Relaxed structures: amorphous Al71Si20Mg9 oxide

A learned potential made each cell by melting and quenching, and set its density. DFT then relaxed only the atoms.

A cell of the glass (Al22Mg3O48Si6), relaxed in r2SCAN:
79
Lattice="9.8538 0 0 0 9.8538 0 0 0 9.8538" pbc="T T T"
O 2.34 3.033 0.031
O 1.039 5.358 0.128
O 4.124 8.791 0.072
Al 2.341 9.048 0.23
O 5.664 6.338 0.394
Al 4.503 0.63 0.538
O 9.3 9.472 0.71
Al 7.004 2.733 0.806
Si 1.751 4.18 0.946
O 5.262 3.453 1.17
O 2.919 0.674 1.416
Mg 7.114 7.203 1.372
O 5.843 0.789 1.644
O 1.701 8.004 1.598
O 3.01 5.022 1.796
Al 0.017 8.52 2.018
O 7.733 3.353 2.233
O 0.832 3.683 2.166
O 8.767 7.186 2.288
Al 2.34 6.616 2.526
Al 4.399 4.063 2.621
O 5.977 8.112 2.652
Si 5.805 9.713 3.052
Al 3.088 1.085 3.166
O 5.878 5.164 3.224
Si 7.278 4.186 3.527
O 3.602 2.81 3.605
Al 0.436 4.47 3.636
O 4.34 0.021 3.683
O 1.034 6.196 3.714
O 3.592 6.771 3.662
O 0.098 8.905 3.712
Al 5.307 6.886 3.795
O 8.616 5.065 3.941
O 6.955 0.379 4.015
Al 9.21 7.03 4.02
O 1.883 1.121 4.511
O 6.819 3.188 4.654
Al 0.381 0.232 4.988
O 1.298 3.809 5.004
Al 7.329 1.621 5.134
O 5.795 7.544 5.25
Al 2.724 2.558 5.367
Mg 2.593 6.349 5.49
O 9.017 1.37 5.58
O 8.59 7.323 5.559
O 4.088 5.141 5.856
O 4.06 1.727 6.313
O 3.061 8.175 6.274
Al 4.789 8.149 6.431
O 0.568 9.05 6.444
Al 0.852 4.047 6.724
O 6.665 1.684 6.834
O 6.636 5.13 6.984
O 1.383 5.683 7.037
Al 8.965 8.062 7.026
O 1.975 2.755 7.088
Si 5.042 5.315 7.119
Si 5.198 1.189 7.299
Al 2.003 8.949 7.405
O 9.164 3.711 7.485
O 5.303 9.44 7.467
Mg 8.521 1.759 7.56
O 4.939 6.917 7.742
Al 7.998 4.936 8.012
O 8.489 9.501 7.998
O 8.946 6.576 8.213
O 4.493 4.435 8.38
Al 2.812 2.128 8.492
O 2.247 0.411 8.608
Al 0.859 6.329 8.583
O 1.626 7.897 8.8
O 4.612 1.62 8.854
Al 5.365 7.77 9.23
O 7.202 4.141 9.457
O 7.681 1.447 9.59
Si 8.061 9.698 9.552
Al 5.51 4.681 9.745
O 6.889 8.584 9.788

A cell of the glass (Al22Mg3O48Si6), relaxed in r2SCAN:
79
Lattice="9.8538 0 0 0 9.8538 0 0 0 9.8538" pbc="T T T"
O 7.906 1.108 0.015
O 7.36 3.746 0.28
O 9.38 7.287 0.413
Si 0.998 6.667 0.46
O 5.376 0.537 0.567
Al 3.702 1.257 0.626
Al 5.18 6.665 0.711
Al 7.747 7.638 0.743
O 0.992 5.027 0.773
O 9.844 2.601 1.015
O 3.739 3.009 1.001
O 6.813 6.198 1.179
O 4.052 5.502 1.434
Al 8.762 1.318 1.631
O 1.896 7.372 1.609
Al 7.131 4.567 1.763
O 4.668 7.873 1.873
O 3.023 0.471 2.027
Al 0.327 3.949 2.027
Al 5.582 9.379 2.034
O 7.291 8.731 2.116
O 9.686 0.019 2.417
Al 4.087 3.976 2.548
O 8.711 4.844 2.609
Al 3.298 6.825 2.631
O 7.604 1.784 2.841
O 5.915 3.892 2.791
Mg 1.645 9.138 2.787
Al 8.582 8.872 3.34
O 5.256 0.464 3.486
O 1.105 3.53 3.514
O 9.372 7.295 3.502
Al 3.52 1.033 3.613
Al 6.038 2.18 3.599
O 3.038 5.267 3.618
O 4.141 2.652 3.786
Si 8.717 5.893 3.924
O 2.949 7.935 3.998
O 7.191 6.119 4.342
O 1.924 0.821 4.36
Al 1.019 2.228 4.737
Al 1.727 4.861 4.771
O 9.633 5.109 5.048
O 8.321 9.371 5.018
O 6.527 2.049 5.396
O 9.297 2.337 5.607
Al 3.247 7.5 5.67
Al 7.981 1.099 5.8
O 1.98 3.378 5.808
Al 6.427 6.048 5.887
O 2.019 6.188 6.103
O 4.854 6.869 6.17
Al 8.943 4.014 6.546
O 7.144 4.466 6.498
Al 6.003 3.092 6.719
Al 8.352 8.484 6.656
O 3.542 1.488 6.761
O 4.474 3.882 6.776
O 2.855 8.76 6.809
O 9.853 7.711 6.942
Si 3.107 3.046 6.973
O 7.129 7.269 6.952
O 7.764 0.16 7.344
Si 0.915 6.474 7.351
Si 3.533 0.088 7.641
O 0.128 5.06 7.582
O 5.103 9.386 7.815
Al 5.578 7.602 7.86
O 8.849 2.949 8.09
O 6.324 2.185 8.235
O 2.452 3.495 8.375
O 1.667 6.71 8.804
Al 6.485 0.225 8.901
O 4.805 6.379 8.898
O 2.958 0.551 9.058
Si 7.671 2.568 9.127
Mg 0.608 3.642 9.086
O 6.699 8.286 9.344
Mg 3.634 4.58 9.531

A cell of the glass (Al22Mg3O48Si6), relaxed in r2SCAN:
79
Lattice="9.8538 0 0 0 9.8538 0 0 0 9.8538" pbc="T T T"
Al 0.749 1.58 0.312
O 4.977 0.214 0.397
O 3.055 5.422 0.394
O 3.924 2.778 0.559
O 1.13 3.233 0.626
O 5.103 7.584 0.561
Al 5.595 3.445 0.778
O 8.544 5.29 0.755
Al 4.626 5.985 1.102
O 7.253 9.219 1.094
Al 2.655 3.839 1.183
Al 8.945 8.994 1.272
O 2.294 8.558 1.479
Al 4.116 8.614 1.645
O 9.848 0.63 1.689
Al 6.183 0.56 1.846
O 6.565 2.338 1.813
O 5.174 4.608 2.133
O 9.407 7.502 2.078
Si 8.67 6.032 2.227
O 4.028 7.031 2.667
O 2.675 3.916 2.889
O 7.202 6.288 2.86
O 4.905 9.607 2.852
O 9.675 5.17 3.094
Mg 1.164 7.717 3.243
Al 7.397 2.323 3.405
O 7.098 0.621 3.482
Al 0.309 0.952 3.451
Al 6.115 5.076 3.505
O 1.911 1.504 3.719
O 9.125 2.348 3.75
Si 2.324 3.008 4.148
O 7.18 3.872 4.163
O 0.021 9.199 4.193
Si 3.839 6.912 4.275
Al 9.342 4.036 4.395
Al 5.79 9.656 4.418
O 4.763 5.564 4.647
O 2.27 6.823 4.631
O 1.164 3.732 5.02
O 4.672 8.105 5.066
O 3.554 3.013 5.208
O 7.069 8.79 5.443
O 5.284 1.086 5.459
Al 8.834 8.907 5.582
O 9.141 5.131 5.721
Si 4.479 2.195 6.231
Mg 1.359 5.357 6.157
Al 4.876 5.184 6.399
Al 5.826 7.987 6.462
O 6.331 6.249 6.597
O 5.476 3.55 6.658
Al 8.097 5.919 6.758
O 8.929 7.503 6.763
O 9.485 0.064 6.923
O 7.83 2.176 6.872
O 3.417 5.639 7.152
O 3.811 1.724 7.595
Si 8.598 1.136 7.792
Al 6.817 3.239 7.769
O 5.383 8.69 7.899
O 7.866 4.696 8.125
O 0.981 5.352 8.144
Al 8.81 8.447 8.259
Al 2.512 6.039 8.626
O 7.711 9.849 8.55
O 2.41 7.779 8.781
O 9.433 2.002 8.897
O 7.574 7.388 9.042
O 6.034 2.485 9.114
Al 4.383 1.543 9.21
Mg 9.764 4.163 9.213
Al 6.186 8.726 9.43
Al 7.293 5.748 9.479
O 2.06 0.571 9.553
O 0.108 8.685 9.623
O 5.743 5.07 9.729
Si 1.796 8.836 9.773

A cell of the glass (Al22Mg2O49Si7), relaxed in r2SCAN:
80
Lattice="9.9296 0 0 0 9.9296 0 0 0 9.9296" pbc="T T T"
O 2.466 5.509 0.16
O 7.567 5.174 0.355
O 9.594 3.24 0.549
Al 6.452 6.545 0.689
O 1.725 8.429 0.726
O 9.893 6.286 1.012
Al 1.778 6.706 1.18
Al 4.262 3.059 1.296
O 6.024 9.507 1.39
Al 9.004 4.72 1.492
O 2.579 2.595 1.778
Al 0.813 2.717 1.795
O 4.745 1.615 2.304
O 5.024 4.308 2.3
O 6.341 6.55 2.385
Si 5.986 0.555 2.643
O 0.143 1.362 2.657
O 7.326 1.506 2.654
O 2.756 6.76 2.702
O 0.307 4.154 2.823
O 7.826 4.441 2.952
Si 6.308 5.071 3.016
Al 3.205 1.676 3.273
Si 8.698 1.22 3.461
Mg 3.583 5.043 3.595
Al 2.342 8.188 3.639
O 0.614 7.956 3.745
O 2.739 0.065 3.862
O 8.514 9.632 4.007
O 5.676 9.812 4.05
O 3.267 3.087 4.28
Al 9.295 4.068 4.387
O 5.782 5.218 4.539
O 8.857 2.274 4.731
Si 9.661 8.786 4.755
O 2.937 5.332 5.377
O 2.762 8.007 5.405
O 8.461 5.379 5.459
O 0.609 9.905 5.605
O 0.691 3.7 5.654
Al 5.827 9.407 5.734
Al 2.535 0.037 5.754
Al 2.53 3.55 5.848
Al 6.725 5.993 5.764
Al 0.357 1.919 6.011
O 8.98 7.927 5.975
O 2.146 1.746 6.216
O 6.036 7.639 6.162
Si 2.662 6.622 6.292
O 4.226 9.898 6.427
O 7.141 0.277 6.579
Al 9.508 6.325 6.576
O 1.223 6.455 6.913
Mg 8.887 9.483 7.294
O 9.376 1.472 7.441
O 5.681 2.506 7.359
O 6.417 5.568 7.461
O 3.734 6.602 7.541
Al 7.243 1.734 7.584
O 3.35 3.821 7.555
Al 5.432 7.144 7.867
O 8.9 6.005 8.191
O 2.304 9.336 8.214
Al 3.97 9.829 8.178
Si 4.406 2.775 8.265
O 8.005 3.171 8.364
Al 7.617 4.815 8.539
O 5.395 8.852 8.6
O 9.822 8.533 8.791
O 3.984 1.413 9.013
Al 3.729 5.326 8.978
O 7.658 0.791 9.167
Al 9.221 1.96 9.222
Si 1.199 9.352 9.429
O 5.134 6.379 9.514
O 4.622 3.735 9.624
Al 9.126 7.11 9.565
O 0.645 0.902 9.807
Al 6.684 9.382 9.752
O 7.499 7.792 9.867

A cell of the glass (Al22Mg3O48Si6), relaxed in r2SCAN:
79
Lattice="9.8538 0 0 0 9.8538 0 0 0 9.8538" pbc="T T T"
O 3.445 0.65 0.154
O 0.177 4.16 0.158
O 8.395 6.407 0.4
Al 1.811 0.13 0.501
Al 2.647 7.077 0.596
Al 4.527 4.797 0.835
Al 0.146 5.723 0.752
Al 8.944 1.367 1.029
O 4.445 3.068 1.106
O 5.71 9.441 1.315
O 8.331 9.647 1.444
O 0.859 1.199 1.55
O 6.121 5.008 1.465
O 2.161 8.54 1.489
O 3.271 5.78 1.676
Al 7.44 6.016 1.873
O 8.037 2.446 2.065
Mg 6.183 3.068 2.096
O 0.675 6.592 2.249
Si 7.017 9.114 2.201
O 7.104 7.541 2.55
O 8.664 4.98 2.664
Al 1.364 8.06 3.014
Al 1.045 1.166 3.365
Al 2.985 5.523 3.472
Al 8.491 3.355 3.583
Al 0.067 5.679 3.739
O 0.499 9.374 3.727
O 6.886 9.829 3.7
O 2.708 1.165 3.939
O 6.699 3.518 4.016
O 1.54 4.685 4.004
O 4.504 4.995 4.097
O 2.467 7.146 4.087
O 0.073 2.387 4.163
O 9.278 7.045 4.735
Si 5.828 4.596 4.914
Mg 8.761 8.989 4.887
Al 5.722 9.602 4.996
O 9.144 4.516 5.091
O 4.312 8.714 5.098
O 6.729 5.819 5.432
Si 3.138 1.457 5.453
Al 0.926 3.682 5.599
O 4.868 1.336 5.677
Al 3.172 7.606 5.666
O 2.664 2.94 5.847
Al 8.398 5.955 5.809
O 6.963 8.94 6.092
O 5.383 3.802 6.297
O 2.483 0.438 6.545
O 9.658 0.097 6.573
O 1.614 7.915 6.747
O 1.489 4.991 6.835
O 3.837 6.435 6.762
O 7.203 1.796 6.878
Si 5.683 2.294 6.861
O 0.108 2.817 7.053
Si 1.248 9.484 7.199
Mg 3.295 4.227 7.33
Al 8.846 1.496 7.413
O 9.04 6.39 7.447
Al 1.004 6.419 7.614
Si 6.681 8.772 7.668
O 6.389 7.117 8.092
O 4.916 2.326 8.238
Al 4.688 6.598 8.237
O 5.424 9.552 8.213
O 8.053 8.847 8.499
Al 8.092 7.116 8.739
O 2.347 2.954 8.805
Al 0.614 3.088 8.768
O 1.221 9.527 8.793
O 4.31 5.089 8.989
O 9.194 1.744 9.158
O 1.3 6.569 9.398
Al 3.763 2.309 9.532
O 3.999 7.7 9.499
Al 4.717 9.32 9.795

A cell of the glass (Al22Mg3O48Si6), relaxed in r2SCAN:
79
Lattice="9.8538 0 0 0 9.8538 0 0 0 9.8538" pbc="T T T"
Al 9.746 8.582 0.05
Al 2.546 8.779 0.254
O 2.622 5.308 0.501
O 7.67 5.917 0.6
O 1.225 7.678 0.885
Al 7.763 1.043 0.952
Al 4.651 1.267 1.249
Al 1.094 5.879 1.188
O 8.958 9.542 1.292
Al 4.094 4.757 1.365
O 6.207 0.656 1.515
O 3.266 9.822 1.577
Si 6.933 5.749 1.995
O 5.328 6.093 2.038
O 8.63 2.026 2.143
O 4.387 2.839 2.087
O 0.191 5.248 2.468
O 6.904 4.194 2.602
O 3.134 5.223 2.917
Al 9.192 0.501 3.007
O 7.716 6.639 3.173
Al 2.68 9.718 3.265
O 1.062 0.46 3.433
Al 5.503 3.287 3.392
Al 8.17 3.118 3.508
Mg 4.181 6.814 3.494
Al 9.456 5.861 3.938
O 2.594 8.064 4.018
O 7.912 9.579 4.038
O 6.689 2.277 4.152
Al 2.685 4.168 4.239
Al 7.333 7.936 4.332
O 5.505 8.193 4.281
O 3.891 0.464 4.409
O 0.044 7.524 4.413
O 9.125 1.81 4.546
O 4.434 3.842 4.661
O 8.5 4.503 4.691
O 2.176 2.585 4.821
O 1.317 5.151 4.946
Al 0.891 1.46 5.121
Si 1.367 8.054 5.158
Al 7.487 1.108 5.283
Si 4.85 9.312 5.289
Mg 4.035 2.201 5.695
O 7.565 7.317 5.931
O 1.328 9.576 5.854
O 5.82 0.583 6.001
Al 8.146 4.357 6.433
Si 1.205 5.569 6.516
O 1.59 7.16 6.5
O 4.132 8.499 6.496
O 7.776 2.621 6.612
O 8.187 0.075 6.827
O 9.534 5.305 7.043
O 0.531 1.723 7.067
O 3.189 1.239 7.291
Al 7.761 8.264 7.331
O 2.232 4.774 7.419
Al 1.653 0.432 7.497
O 4.729 3.213 7.475
Al 8.737 1.566 7.612
O 4.893 6.226 7.646
O 7.273 4.922 7.91
Si 4.728 7.781 7.874
Mg 6.152 0.694 8.135
O 6.177 8.554 8.133
Al 5.495 4.715 8.257
Si 3.747 2.314 8.429
O 8.826 7.639 8.676
Al 8.567 5.761 8.935
O 1.245 9.528 9.043
O 7.865 1.36 9.101
Al 1.861 4.416 9.053
O 3.744 8.184 9.082
O 4.673 1.336 9.336
O 2.47 2.801 9.263
O 0.288 5.141 9.558
O 5.055 4.312 9.846
